Relaxed structures from a DFT study of these cases:
- the reaction [C2H3O2]* + Ru(EtCp)2 → EtCp* + [C2H3O2]Ru(EtCp) (Ru(EtCp)2 = bis(ethylcyclopentadienyl)ruthenium) at a full inhibitor layer of acetic acid (bound by AcOH + OH* → C2H3O2* + H2O; 0.7 per nm²) on methylated amorphous SiO2 (a model of SiOCH), with 2.8 Si-CH3 and 1.4 OH per nm²
- the reaction O-H* + Ru(EtCp)2 → O-Ru(EtCp)* + EtCpH (Ru(EtCp)2 = bis(ethylcyclopentadienyl)ruthenium) at a full inhibitor layer of acetic acid (bound by AcOH + OH* → C2H3O2* + H2O; 0.7 per nm²) on methylated amorphous SiO2 (a model of SiOCH), with 2.8 Si-CH3 and 1.4 OH per nm²
- bis(ethylcyclopentadienyl)ruthenium adsorbed on a full inhibitor layer of acetic acid (bound by AcOH + OH* → C2H3O2* + H2O; 0.7 per nm²) on methylated amorphous SiO2 (a model of SiOCH), with 2.8 Si-CH3 and 1.4 OH per nm²

They can include metastable forms and reference structures, such as a clean host or a free molecule. Learned potentials proposed many of the starting structures, and made any amorphous part.

A slab (C20H40O57RuSi29), relaxed in r2SCAN+rVV10 with the first 34 atoms held:
147
Lattice="12.0481 0 0 -0.1842 12.0409 0 0 0 30" pbc="T T F"
H 6.495 8.504 6
H 1.397 2.37 6.221
H 5.891 4.253 6.189
H 11.44 11.547 6.236
O 0.269 11.591 6.618
O 0.771 2.226 6.933
O 8.161 3.645 7.092
H 10.633 4.226 7.212
Si 6.606 3.958 7.436
Si 6.571 8.685 7.449
Si 0.771 0.764 7.654
O 7.192 10.182 7.744
H 2.94 4.14 7.884
Si 9.444 3.98 8.027
O 5.941 2.668 8.148
O 7.549 7.546 8.092
O 5.076 8.57 8.086
O 2.237 0.405 8.21
O 6.488 5.182 8.481
O 9.145 0.083 8.704
O 11.695 0.874 8.784
O 9.067 5.368 8.81
O 3.884 10.753 8.875
O 9.703 2.679 8.951
Si 7.654 6.183 8.968
Si 7.948 10.878 9.001
Si 3.326 0.06 9.346
Si 10.2 1.178 9.301
Si 4.285 9.267 9.312
O 8.806 9.659 9.647
O 2.968 8.441 9.835
O 6.863 11.426 10.101
O 5.329 9.28 10.562
O 2.308 11.819 10.685
Si 3.021 4.296 9.33
O 3.032 5.893 9.454
O 4.477 1.161 9.66
Si 5.369 2.512 9.668
O 4.386 3.741 9.993
O 1.808 3.602 10.156
O 7.296 6.467 10.51
Si 2.861 7.018 10.57
O 6.549 2.631 10.796
O 10.328 1.09 10.906
Si 9.198 9.478 11.215
O 1.417 6.772 11.269
O 10.677 10.016 11.491
O 11.74 3.254 11.558
O 4.141 7.031 11.578
Si 1.314 3.305 11.673
O 9.015 7.963 11.714
Si 7.088 11.468 11.716
Si 10.479 2.328 11.935
O 9.052 3.151 11.889
Si 7.669 7.089 11.944
Si 4.971 8.401 11.921
Si 7.582 2.413 12.028
Si 2.003 0.281 12.138
O 7.937 0.849 12.052
O 8.17 10.35 12.098
O 1.975 1.918 12.22
O 0.306 11.823 12.299
O 6.412 7.967 12.517
O 1.701 4.564 12.651
Si 1.165 6.11 12.733
Si 11.446 10.599 12.786
O 5.861 11.285 12.751
O 3.992 9.239 12.888
O 7.991 5.944 13.01
O 2.742 11.583 13.237
O 11.698 6.124 13.312
O 0.28 9.352 13.299
O 10.777 1.805 13.431
O 7.053 2.764 13.521
H 9.208 3.902 13.728
O 1.933 7.16 13.722
O 10.397 11.224 13.883
Si 3.346 10.268 13.971
Si 1.138 8.462 14.347
Si 5.942 11.265 14.418
Si 10.27 0.673 14.461
O 9.17 4.29 14.613
Si 8.495 5.782 14.552
H 7.033 9.135 14.68
O 8.732 0.989 14.777
H 8.256 10.393 14.764
O 6.19 0.751 14.941
Si 7.354 1.874 14.89
Si 11.288 6.458 14.89
O 9.709 6.827 14.898
O 2.278 9.458 14.896
O 4.514 10.726 14.963
C 7.242 10.137 15.059
O 1.001 0.172 15.345
H 4.143 3.636 15.339
H 11.782 4.118 15.421
H 6.208 5.582 15.439
O 0.064 7.811 15.369
C 7.124 6.101 15.72
H 6.904 7.171 15.729
H 2.49 3.899 15.826
O 10.995 0.85 15.94
H 2.87 6.587 15.945
C 11.76 5.051 15.987
H 7.182 10.108 16.15
C 0.23 0.512 16.207
C 3.495 3.726 16.223
H 3.152 1.595 16.399
H 0.689 5.226 16.444
C 7.298 2.802 16.468
H 6.504 3.548 16.472
H 8.242 3.296 16.683
H 7.376 5.817 16.742
C 3.551 6.284 16.725
H 11.03 4.924 16.789
C 3.531 2.42 17.005
C 3.921 4.929 17.009
H 7.084 2.083 17.263
H 4.549 2.163 17.303
C 4.273 7.151 17.598
H 4.213 8.229 17.612
C 0.543 0.628 17.663
H 1.624 8.671 17.739
H 1.539 0.246 17.864
H 2.929 2.507 17.912
H 11.775 7.047 17.929
H 0.071 9.49 17.941
H 0.483 1.68 17.954
C 4.875 4.972 18.081
H 11.843 0.09 18.246
C 5.093 6.339 18.44
C 0.797 8.839 18.432
H 5.349 4.118 18.54
H 0.366 4.565 18.717
Ru 3.025 5.829 18.806
C 0.148 7.516 18.82
H 5.762 6.694 19.21
H 1.189 9.365 19.305
C 1.033 5.117 19.363
C 1.068 6.544 19.491
H 11.35 7.711 19.493
C 2.003 4.553 20.244
H 2.213 3.502 20.374
C 2.071 6.85 20.468
H 2.35 7.839 20.798
C 2.646 5.627 20.93
H 3.432 5.532 21.664

A slab (C20H40O57RuSi29), relaxed in r2SCAN+rVV10 with the first 34 atoms held:
147
Lattice="12.0481 0 0 -0.1842 12.0409 0 0 0 30" pbc="T T F"
H 6.495 8.504 6
H 1.397 2.37 6.221
H 5.891 4.253 6.189
H 11.44 11.547 6.236
O 0.269 11.591 6.618
O 0.771 2.226 6.933
O 8.161 3.645 7.092
H 10.633 4.226 7.212
Si 6.606 3.958 7.436
Si 6.571 8.685 7.449
Si 0.771 0.764 7.654
O 7.192 10.182 7.744
H 2.94 4.14 7.884
Si 9.444 3.98 8.027
O 5.941 2.668 8.148
O 7.549 7.546 8.092
O 5.076 8.57 8.086
O 2.237 0.405 8.21
O 6.488 5.182 8.481
O 9.145 0.083 8.704
O 11.695 0.874 8.784
O 9.067 5.368 8.81
O 3.884 10.753 8.875
O 9.703 2.679 8.951
Si 7.654 6.183 8.968
Si 7.948 10.878 9.001
Si 3.326 0.06 9.346
Si 10.2 1.178 9.301
Si 4.285 9.267 9.312
O 8.806 9.659 9.647
O 2.968 8.441 9.835
O 6.863 11.426 10.101
O 5.329 9.28 10.562
O 2.308 11.819 10.685
Si 3.014 4.297 9.331
O 3.009 5.892 9.466
O 4.475 1.163 9.66
Si 5.365 2.514 9.668
O 4.383 3.745 9.99
O 1.801 3.597 10.151
O 7.31 6.458 10.518
Si 2.85 7.023 10.578
O 6.54 2.629 10.804
O 10.326 1.091 10.905
Si 9.198 9.483 11.216
O 1.408 6.791 11.29
O 10.668 10.04 11.495
O 11.731 3.263 11.551
O 4.138 7.029 11.578
Si 1.305 3.311 11.668
O 9.023 7.967 11.718
Si 7.087 11.467 11.715
Si 10.472 2.335 11.927
O 9.043 3.153 11.88
Si 4.975 8.395 11.918
Si 7.577 2.411 12.032
Si 7.681 7.086 11.952
Si 2.005 0.291 12.135
O 7.936 0.846 12.057
O 8.165 10.346 12.1
O 1.967 1.926 12.214
O 0.313 11.824 12.308
O 6.415 7.957 12.515
O 1.695 4.571 12.644
O 5.86 11.278 12.749
Si 1.16 6.115 12.75
Si 11.442 10.609 12.793
O 3.997 9.233 12.885
O 8.016 5.959 13.035
O 2.768 11.602 13.219
O 0.261 9.343 13.288
O 10.767 1.814 13.422
O 11.701 6.111 13.358
O 7.059 2.758 13.53
H 9.212 3.882 13.718
O 1.929 7.164 13.741
Si 3.352 10.281 13.949
O 10.411 11.239 13.907
Si 1.134 8.476 14.343
Si 5.948 11.256 14.414
Si 10.282 0.694 14.474
O 9.178 4.258 14.608
Si 8.508 5.752 14.576
H 7.026 9.117 14.712
H 8.257 10.37 14.75
O 8.743 0.995 14.808
O 6.201 0.737 14.938
Si 7.355 1.87 14.903
Si 11.31 6.467 14.937
O 2.263 9.496 14.863
O 9.719 6.784 14.97
O 4.517 10.72 14.955
C 7.245 10.127 15.062
O 1.061 0.377 15.267
H 6.218 5.498 15.428
O 0.061 7.844 15.381
C 7.115 6.04 15.731
H 6.872 7.104 15.725
H 11.357 4.178 15.828
O 11.041 0.948 15.923
H 0.886 4.978 15.994
C 0.33 0.83 16.112
C 11.852 5.118 16.069
H 2.624 6.723 16.178
H 4.763 8.36 16.161
H 7.199 10.128 16.155
C 7.242 2.776 16.492
H 6.343 3.391 16.543
H 8.111 3.395 16.691
H 7.353 5.771 16.76
C 3.279 6.916 17.013
C 4.424 7.768 16.998
H 11.627 5.382 17.105
H 0.64 9.604 17.128
H 2.889 11.101 17.116
H 7.164 2.016 17.274
C 0.747 1.322 17.458
H 1.83 1.338 17.53
H 0.328 2.313 17.634
C 1.291 9.785 17.969
C 2.476 10.583 17.968
H 0.345 0.652 18.221
C 3.165 6.359 18.324
C 5.019 7.727 18.297
Ru 3.006 8.532 18.45
H 5.901 8.271 18.601
H 2.403 5.668 18.655
H 11.599 7.878 18.832
C 4.24 6.858 19.13
C 1.106 9.235 19.279
C 3.029 10.539 19.285
H 3.93 11.035 19.612
C -0.058 8.4 19.71
H 11.188 9.066 20.051
C 2.186 9.711 20.093
H 5.142 5.555 20.541
C 4.525 6.463 20.545
H 1.068 6.732 20.495
C 0.265 7.399 20.812
H 6.205 7.779 20.946
H 3.583 6.187 21.026
H 11.438 6.798 21.065
H 2.338 9.486 21.138
C 5.224 7.543 21.361
H 4.635 8.461 21.361
H 0.593 7.903 21.724
H 5.371 7.22 22.392

A slab (C20H40O57RuSi29), relaxed in r2SCAN+rVV10 with the first 34 atoms held:
147
Lattice="12.0481 0 0 -0.1842 12.0409 0 0 0 30" pbc="T T F"
H 6.495 8.504 6
H 1.397 2.37 6.221
H 5.891 4.253 6.189
H 11.44 11.547 6.235
O 0.269 11.591 6.618
O 0.771 2.226 6.933
O 8.161 3.645 7.092
H 10.633 4.226 7.212
Si 6.606 3.958 7.436
Si 6.571 8.685 7.449
Si 0.771 0.764 7.654
O 7.192 10.182 7.744
H 2.94 4.14 7.884
Si 9.444 3.98 8.027
O 5.941 2.668 8.148
O 7.549 7.546 8.092
O 5.076 8.57 8.086
O 2.237 0.405 8.21
O 6.488 5.182 8.481
O 9.145 0.083 8.704
O 11.695 0.874 8.784
O 9.067 5.368 8.81
O 3.884 10.753 8.875
O 9.703 2.679 8.951
Si 7.654 6.183 8.968
Si 7.948 10.878 9.001
Si 3.326 0.06 9.346
Si 10.2 1.178 9.301
Si 4.285 9.267 9.312
O 8.806 9.659 9.647
O 2.968 8.441 9.835
O 6.863 11.426 10.101
O 5.329 9.28 10.562
O 2.308 11.819 10.685
Si 3.014 4.297 9.331
O 3.013 5.892 9.465
O 4.475 1.163 9.661
Si 5.366 2.515 9.668
O 4.383 3.745 9.991
O 1.802 3.597 10.153
O 7.299 6.466 10.512
Si 2.854 7.022 10.577
O 6.541 2.635 10.802
O 10.327 1.087 10.904
Si 9.199 9.48 11.215
O 1.413 6.788 11.288
O 10.676 10.023 11.493
O 11.736 3.257 11.56
O 4.139 7.031 11.58
Si 1.311 3.308 11.672
O 9.016 7.966 11.718
Si 7.088 11.468 11.716
Si 10.475 2.329 11.928
O 9.048 3.152 11.878
Si 7.673 7.086 11.948
Si 4.973 8.399 11.921
Si 7.579 2.416 12.03
Si 2.004 0.287 12.136
O 7.932 0.85 12.051
O 8.173 10.353 12.099
O 1.973 1.923 12.218
O 0.308 11.829 12.304
O 6.413 7.962 12.519
O 1.703 4.568 12.646
Si 1.167 6.112 12.748
Si 11.45 10.602 12.787
O 5.864 11.277 12.753
O 3.99 9.237 12.886
O 8.004 5.94 13.011
O 2.752 11.594 13.231
O 11.706 6.109 13.348
O 0.293 9.352 13.28
O 10.763 1.802 13.422
O 7.063 2.763 13.529
H 9.245 3.883 13.703
O 1.933 7.161 13.741
O 10.412 11.222 13.898
Si 3.348 10.277 13.959
Si 1.14 8.471 14.346
Si 5.945 11.261 14.42
Si 10.266 0.674 14.46
Si 8.515 5.748 14.548
O 9.217 4.269 14.589
H 8.248 10.341 14.718
O 8.724 0.967 14.779
H 6.985 9.118 14.783
O 6.183 0.748 14.938
Si 7.353 1.866 14.896
Si 11.293 6.472 14.918
O 9.708 6.809 14.918
O 2.274 9.478 14.887
O 4.517 10.716 14.961
C 7.243 10.138 15.077
O 1.032 0.315 15.34
H 6.246 5.448 15.442
O 0.048 7.848 15.366
H 11.652 4.144 15.61
H 2.964 6.002 15.72
C 7.136 6.015 15.714
H 6.863 7.071 15.698
O 11 0.928 15.922
C 11.794 5.121 16.072
C 0.276 0.783 16.155
H 7.237 10.188 16.169
H 4.224 8.319 16.254
H 0.79 5.247 16.37
C 7.297 2.77 16.49
H 6.443 3.443 16.556
C 3.625 6.18 16.556
H 8.206 3.336 16.675
H 7.4 5.77 16.743
C 4.303 7.408 16.829
H 4.151 3.207 16.867
H 11.189 5.153 16.982
H 2.526 3.724 17.234
H 7.186 2.015 17.272
H 1.394 9.862 17.324
C 0.649 1.283 17.512
H 0.438 2.354 17.564
C 3.559 3.785 17.589
C 3.995 5.218 17.55
H 1.7 1.1 17.703
H 0.26 7.517 17.753
H 3.091 11.566 17.753
H 3.86 9.993 17.918
C 5.096 7.215 18.001
H 0.03 0.799 18.268
C 4.91 5.868 18.443
C 1.745 9.973 18.353
C 3.11 10.654 18.352
Ru 3.013 6.934 18.51
H 5.729 7.954 18.47
C 0.917 7.516 18.609
H 1.016 10.617 18.862
H 3.329 2.114 18.957
C 3.682 3.146 18.966
C 1.727 8.627 19.01
H 4.721 3.128 19.3
H 5.372 5.422 19.31
H 3.431 10.916 19.363
H 0.679 5.458 19.469
C 1.144 6.432 19.511
H 3.103 3.706 19.703
C 2.456 8.217 20.173
C 2.1 6.867 20.481
H 3.17 8.817 20.716
H 2.489 6.28 21.3

A slab (C6H22O57Si29), relaxed in r2SCAN+rVV10 with the first 34 atoms held:
114
Lattice="12.0481 0 0 -0.1842 12.0409 0 0 0 25" pbc="T T F"
H 6.495 8.504 6
H 1.397 2.37 6.221
H 5.891 4.253 6.189
H 11.44 11.547 6.235
O 0.269 11.591 6.618
O 0.771 2.226 6.933
O 8.161 3.645 7.092
H 10.633 4.226 7.212
Si 6.606 3.958 7.436
Si 6.571 8.685 7.449
Si 0.771 0.764 7.654
O 7.192 10.182 7.744
H 2.94 4.14 7.884
Si 9.444 3.98 8.027
O 5.941 2.668 8.148
O 7.549 7.546 8.092
O 5.076 8.57 8.086
O 2.237 0.405 8.21
O 6.488 5.182 8.481
O 9.145 0.083 8.704
O 11.695 0.874 8.784
O 9.067 5.368 8.81
O 3.884 10.753 8.875
O 9.703 2.679 8.951
Si 7.654 6.183 8.968
Si 7.948 10.878 9.001
Si 3.326 0.06 9.347
Si 10.2 1.178 9.301
Si 4.285 9.267 9.312
O 8.806 9.659 9.647
O 2.968 8.441 9.835
O 6.863 11.426 10.101
O 5.329 9.28 10.562
O 2.308 11.819 10.685
Si 3.014 4.296 9.331
O 3.006 5.891 9.467
O 4.475 1.164 9.66
Si 5.365 2.515 9.667
O 4.384 3.746 9.99
O 1.804 3.593 10.154
O 7.305 6.457 10.517
Si 2.849 7.023 10.579
O 6.54 2.629 10.803
O 10.323 1.09 10.905
Si 9.199 9.48 11.215
O 1.408 6.792 11.291
O 11.731 3.261 11.55
O 10.674 10.02 11.497
O 4.138 7.028 11.577
Si 1.306 3.308 11.671
O 9.016 7.965 11.718
Si 7.088 11.466 11.714
Si 10.471 2.335 11.926
O 9.042 3.154 11.88
Si 4.969 8.398 11.919
Si 7.576 2.412 12.031
Si 7.674 7.088 11.951
Si 2.003 0.285 12.137
O 7.933 0.847 12.06
O 8.171 10.35 12.098
O 1.966 1.921 12.22
O 0.307 11.821 12.292
O 6.41 7.96 12.516
O 1.69 4.571 12.645
O 5.859 11.272 12.743
Si 1.159 6.117 12.752
Si 11.446 10.604 12.79
O 3.988 9.231 12.887
O 8.005 5.96 13.035
O 2.756 11.586 13.223
O 0.274 9.352 13.303
O 10.765 1.817 13.423
O 11.696 6.119 13.354
O 7.059 2.762 13.53
H 9.206 3.886 13.73
O 1.927 7.162 13.746
O 10.406 11.238 13.895
Si 3.349 10.272 13.963
Si 1.137 8.472 14.357
Si 5.948 11.252 14.409
Si 10.28 0.69 14.466
O 9.165 4.266 14.618
Si 8.502 5.762 14.574
H 7.03 9.12 14.719
H 8.263 10.372 14.71
O 8.746 1 14.811
O 6.2 0.735 14.928
Si 7.353 1.867 14.898
Si 11.304 6.47 14.933
O 2.272 9.48 14.892
O 9.713 6.792 14.966
C 7.259 10.135 15.05
O 4.523 10.714 14.956
O 1.043 0.364 15.191
H 6.225 5.468 15.424
O 0.062 7.839 15.39
H 11.415 4.152 15.738
C 7.101 6.041 15.729
H 6.832 7.099 15.716
O 11.044 0.915 15.923
H 0.883 5.03 16.037
C 11.841 5.105 16.049
C 0.327 0.738 16.086
H 7.237 10.151 16.142
C 7.236 2.765 16.492
H 6.32 3.353 16.553
H 8.09 3.408 16.684
H 7.352 5.777 16.757
H 11.535 5.307 17.078
H 7.188 2.002 17.272
C 0.776 1.07 17.471
H 1.832 0.845 17.581
H 0.598 2.132 17.656
H 0.184 0.515 18.198

A slab (C20H40O57RuSi29), relaxed in r2SCAN+rVV10 with the first 34 atoms held:
147
Lattice="12.0481 0 0 -0.1842 12.0409 0 0 0 30" pbc="T T F"
H 6.495 8.504 6
H 1.397 2.37 6.221
H 5.891 4.253 6.189
H 11.44 11.547 6.235
O 0.269 11.591 6.618
O 0.771 2.226 6.933
O 8.161 3.645 7.092
H 10.633 4.226 7.212
Si 6.606 3.958 7.436
Si 6.571 8.685 7.449
Si 0.771 0.764 7.654
O 7.192 10.182 7.744
H 2.94 4.14 7.884
Si 9.444 3.98 8.027
O 5.941 2.668 8.148
O 7.549 7.546 8.092
O 5.076 8.57 8.086
O 2.237 0.405 8.21
O 6.488 5.182 8.481
O 9.145 0.083 8.704
O 11.695 0.874 8.784
O 9.067 5.368 8.81
O 3.884 10.753 8.875
O 9.703 2.679 8.951
Si 7.654 6.183 8.968
Si 7.948 10.878 9.001
Si 3.326 0.06 9.346
Si 10.2 1.178 9.301
Si 4.285 9.267 9.312
O 8.806 9.659 9.647
O 2.968 8.441 9.835
O 6.863 11.426 10.101
O 5.329 9.28 10.562
O 2.308 11.819 10.685
Si 3.031 4.287 9.322
O 3.062 5.884 9.449
O 4.476 1.158 9.662
Si 5.367 2.51 9.66
O 4.388 3.736 9.998
O 1.817 3.559 10.117
O 7.319 6.367 10.55
Si 2.865 7.013 10.553
O 6.554 2.64 10.763
O 10.36 1.104 10.904
O 1.402 6.747 11.206
Si 9.18 9.46 11.21
O 11.763 3.284 11.547
O 10.661 9.969 11.525
Si 1.334 3.284 11.64
O 4.119 7.046 11.594
O 8.999 7.93 11.629
O 9.07 3.197 11.746
Si 7.1 11.496 11.729
Si 10.476 2.383 11.897
Si 4.987 8.398 11.922
O 7.958 0.884 12.014
Si 7.63 2.462 11.955
Si 7.696 7.029 11.979
Si 1.961 0.253 12.124
O 8.155 10.344 12.096
O 1.946 1.888 12.216
O 0.274 11.777 12.289
O 6.42 7.931 12.498
O 1.798 4.544 12.585
Si 1.196 6.065 12.663
Si 11.406 10.577 12.82
O 5.913 11.351 12.834
O 4.066 9.254 12.939
O 8.081 6.061 13.206
O 2.679 11.531 13.217
O 11.743 5.976 13.265
O 10.733 1.861 13.407
O 7.119 2.86 13.44
O 0.191 9.329 13.418
O 1.926 7.149 13.64
H 10.027 8.313 13.931
O 10.349 11.254 13.873
H 8.423 9.006 14.044
Si 3.311 10.256 13.979
H 3.948 2.669 14.306
H 5.218 4.931 14.275
Si 10.227 0.709 14.409
Si 1.099 8.372 14.361
C 9.121 8.341 14.537
Si 5.856 11.445 14.498
H 4.707 7.572 14.578
O 8.678 0.976 14.716
Si 8.532 6.597 14.73
Si 7.383 1.987 14.807
O 6.12 0.971 14.936
Si 11.506 6.076 14.905
O 2.264 9.382 14.883
O 4.407 10.878 14.974
H 2.378 2.86 15.078
C 4.679 5.378 15.099
C 3.395 2.498 15.231
O 9.941 5.834 15.17
O 0.921 0.098 15.284
C 4.457 6.793 15.276
H 8.088 10.623 15.259
H 3.357 1.422 15.398
O 0.077 7.57 15.355
H 0.044 3.779 15.462
H 9.39 8.774 15.502
H 6.815 9.403 15.472
C 7.043 10.47 15.497
H 1.459 4.839 15.647
C 0.383 4.761 15.804
O 7.459 6.286 15.833
O 10.979 0.955 15.877
C 0.229 0.654 16.1
H 8.648 3.515 16.16
C 4.149 4.689 16.208
C 7.654 3.068 16.253
H 6.95 3.896 16.344
C 4.073 3.207 16.406
H 5.068 2.781 16.542
C 3.758 6.973 16.517
H 6.876 10.815 16.523
H 0.191 4.837 16.878
Ru 5.703 6.304 16.877
H 3.395 7.912 16.907
C 3.627 5.676 17.109
H 7.636 2.464 17.162
H 3.526 3.011 17.334
H 8.543 7.67 17.412
C 0.688 1.103 17.451
H 0.665 2.194 17.484
H 1.699 0.75 17.633
H 9.254 5.081 17.733
H 6.141 8.942 17.89
H 3.151 5.45 18.052
C 6.467 7.929 18.087
H 0.005 0.741 18.22
C 7.919 7.584 18.303
C 9.016 5.28 18.788
C 7.829 6.165 18.787
C 5.678 7.003 18.838
H 8.379 8.205 19.089
H 8.025 3.398 19.199
C 6.544 5.882 19.166
H 9.872 5.856 19.162
H 4.712 7.184 19.29
H 9.764 3.368 19.474
C 8.868 3.983 19.568
H 6.212 4.961 19.626
H 8.7 4.179 20.629

A slab (C13H30O57RuSi29), relaxed in r2SCAN+rVV10 with the first 34 atoms held:
130
Lattice="12.0481 0 0 -0.1842 12.0409 0 0 0 30" pbc="T T F"
H 6.495 8.504 6
H 1.397 2.37 6.221
H 5.891 4.253 6.189
H 11.44 11.547 6.235
O 0.269 11.591 6.618
O 0.771 2.226 6.933
O 8.161 3.645 7.092
H 10.633 4.226 7.212
Si 6.606 3.958 7.436
Si 6.571 8.685 7.449
Si 0.771 0.764 7.654
O 7.192 10.182 7.744
H 2.94 4.14 7.884
Si 9.444 3.98 8.027
O 5.941 2.668 8.148
O 7.549 7.546 8.092
O 5.076 8.57 8.086
O 2.237 0.405 8.21
O 6.488 5.182 8.481
O 9.145 0.083 8.704
O 11.695 0.874 8.784
O 9.067 5.368 8.81
O 3.884 10.753 8.875
O 9.703 2.679 8.951
Si 7.654 6.183 8.968
Si 7.948 10.878 9.001
Si 3.326 0.06 9.346
Si 10.2 1.178 9.301
Si 4.285 9.267 9.312
O 8.806 9.659 9.647
O 2.968 8.441 9.835
O 6.863 11.426 10.101
O 5.329 9.28 10.562
O 2.308 11.819 10.685
Si 3.03 4.281 9.318
O 3.072 5.878 9.434
O 4.478 1.158 9.662
Si 5.366 2.51 9.659
O 4.386 3.736 10.004
O 1.817 3.542 10.102
O 7.321 6.388 10.538
Si 2.867 7.008 10.535
O 6.548 2.65 10.767
O 10.345 1.095 10.906
O 1.39 6.745 11.154
Si 9.176 9.476 11.216
O 11.768 3.257 11.536
O 10.651 10.005 11.53
Si 1.337 3.274 11.628
O 4.121 7.035 11.577
O 9.07 3.201 11.717
O 9.009 7.951 11.659
Si 7.087 11.5 11.73
Si 10.469 2.38 11.894
Si 4.993 8.384 11.923
O 7.923 0.896 12.041
Si 7.631 2.48 11.954
Si 7.711 7.029 11.968
Si 1.961 0.249 12.129
O 8.147 10.354 12.103
O 1.967 1.887 12.216
O 0.266 11.797 12.307
O 1.788 4.556 12.543
O 6.423 7.906 12.499
Si 1.173 6.073 12.612
Si 11.373 10.615 12.836
O 5.889 11.33 12.818
H 4.624 4.726 13.018
O 4.07 9.218 12.955
O 8.128 5.996 13.123
O 11.722 5.968 13.204
O 2.668 11.5 13.212
O 10.694 1.889 13.418
O 7.147 2.925 13.44
O 0.122 9.362 13.473
O 1.885 7.177 13.58
O 10.308 11.301 13.879
Si 3.302 10.226 13.981
C 4.369 4.759 14.068
H 9.885 8.353 14.206
H 8.195 8.822 14.199
Si 1.059 8.369 14.35
Si 10.172 0.753 14.428
H 4.455 6.961 14.543
Si 5.824 11.461 14.478
H 4.066 2.595 14.57
O 8.627 1.056 14.743
Si 8.528 6.406 14.691
C 8.928 8.207 14.709
O 6.045 1.008 14.848
Si 7.301 2.031 14.804
C 4.074 3.625 14.894
C 4.306 5.945 14.875
Si 11.527 6.017 14.854
O 2.241 9.36 14.876
O 4.394 10.867 14.968
O 9.972 5.725 15.118
H 8.076 10.642 15.213
O 0.921 0.372 15.283
O 0.056 7.521 15.325
H 0.13 3.721 15.352
H 1.525 4.799 15.51
C 7.04 10.568 15.519
Ru 5.81 4.699 15.578
H 6.766 9.518 15.611
C 0.456 4.706 15.698
O 7.422 5.862 15.68
H 9.039 8.57 15.732
O 10.89 0.933 15.917
C 0.141 0.65 16.16
C 3.865 4.083 16.227
C 4.016 5.521 16.217
C 7.508 2.993 16.373
H 8.357 3.677 16.355
H 3.441 1.29 16.52
H 6.942 11.018 16.513
H 0.293 4.763 16.778
H 6.621 3.491 16.859
H 7.712 2.213 17.116
H 3.92 6.163 17.082
H 5.002 1.708 17.211
C 3.925 1.806 17.352
C 3.509 3.269 17.428
C 0.468 0.735 17.616
H 2.421 3.332 17.563
H 1.456 0.327 17.799
H 0.443 1.785 17.919
H 11.761 0.213 18.203
H 3.658 1.285 18.273
H 3.947 3.744 18.313

A slab (C11H28O55Si29), relaxed in r2SCAN+rVV10 with the first 34 atoms held:
123
Lattice="12.0481 0 0 -0.1842 12.0409 0 0 0 30" pbc="T T F"
H 6.495 8.504 6
H 1.397 2.37 6.221
H 5.891 4.253 6.189
H 11.44 11.547 6.235
O 0.269 11.591 6.618
O 0.771 2.226 6.933
O 8.161 3.645 7.092
H 10.633 4.226 7.212
Si 6.606 3.958 7.436
Si 6.571 8.685 7.449
Si 0.771 0.764 7.654
O 7.192 10.182 7.744
H 2.94 4.14 7.884
Si 9.444 3.98 8.027
O 5.941 2.668 8.148
O 7.549 7.546 8.092
O 5.076 8.57 8.086
O 2.237 0.405 8.21
O 6.488 5.182 8.481
O 9.145 0.083 8.704
O 11.695 0.874 8.784
O 9.067 5.368 8.81
O 3.884 10.753 8.875
O 9.703 2.679 8.951
Si 7.654 6.183 8.968
Si 7.948 10.878 9.001
Si 3.326 0.06 9.346
Si 10.2 1.178 9.301
Si 4.285 9.267 9.312
O 8.806 9.659 9.647
O 2.968 8.441 9.835
O 6.863 11.426 10.101
O 5.329 9.28 10.562
O 2.308 11.819 10.685
Si 3.009 4.299 9.333
O 3.012 5.894 9.465
O 4.476 1.162 9.665
Si 5.367 2.516 9.668
O 4.375 3.74 9.992
O 1.79 3.615 10.161
O 7.307 6.472 10.513
Si 2.853 7.023 10.58
O 6.55 2.646 10.791
O 10.327 1.087 10.911
Si 9.207 9.487 11.211
O 1.415 6.792 11.296
O 10.686 10.043 11.459
O 11.738 3.23 11.59
O 4.144 7.027 11.577
Si 1.308 3.318 11.681
O 9.024 7.974 11.723
Si 7.091 11.465 11.714
O 9.056 3.137 11.915
Si 7.678 7.097 11.949
Si 4.973 8.397 11.916
Si 10.478 2.301 11.975
Si 7.576 2.419 12.03
Si 2.019 0.3 12.13
O 7.917 0.852 12.051
O 8.184 10.359 12.097
O 2.004 1.936 12.209
O 0.321 11.859 12.335
O 6.415 7.972 12.518
O 1.683 4.579 12.661
O 5.863 11.254 12.743
Si 1.152 6.128 12.76
Si 11.439 10.621 12.763
O 3.975 9.233 12.869
O 7.994 5.957 13.022
O 0.297 9.375 13.247
O 2.762 11.61 13.238
O 11.686 6.146 13.346
O 10.775 1.792 13.478
O 7.027 2.774 13.514
H 9.212 3.898 13.752
O 1.919 7.177 13.754
Si 3.356 10.273 13.95
O 10.401 11.232 13.867
Si 1.124 8.498 14.332
Si 5.951 11.254 14.409
Si 10.27 0.666 14.545
H 1.241 1.364 14.53
O 9.143 4.284 14.636
Si 8.481 5.778 14.568
H 8.266 10.38 14.703
O 8.701 0.997 14.762
H 7.032 9.133 14.762
O 6.162 0.745 14.909
Si 7.322 1.876 14.881
Si 11.275 6.521 14.92
O 9.682 6.83 14.932
O 2.253 9.514 14.876
O 4.526 10.7 14.951
C 7.267 10.155 15.065
H 3.579 1.728 15.256
H 6.198 5.503 15.407
O 0.02 7.907 15.353
H 1.771 0.083 15.591
C 1.522 1.151 15.568
C 7.076 6.072 15.714
H 6.812 7.132 15.694
H 2.546 3.04 15.839
H 11.43 4.22 15.769
C 2.752 1.971 15.924
H 0.859 5.145 16.082
C 11.815 5.194 16.063
C 11.087 0.638 16.239
H 7.262 10.197 16.157
C 0.332 1.382 16.427
H 11.079 11.601 16.384
C 7.173 2.791 16.463
H 6.289 3.429 16.456
H 8.05 3.386 16.698
H 7.321 5.812 16.744
H 3.076 1.767 16.947
H 11.479 5.397 17.082
C 10.217 1.164 17.338
H 7.03 2.049 17.252
H 9.208 0.828 17.519
C 0.191 2.221 17.478
H 0.952 2.891 17.853
C 10.905 2.091 18.035
H 10.535 2.645 18.888
